Relaxed crystal structures

AgGaSe2 (I-42d), relaxed in r2SCANh:
{"group": "I-42d", "cell": {"a": 6.015, "c": 10.964}, "sites": [["Ag", "4a", 0, 0, 0], ["Ga", "4b", 0, 0, 0.5], ["Se", "8d", 0.2839, 0.25, 0.125]]}
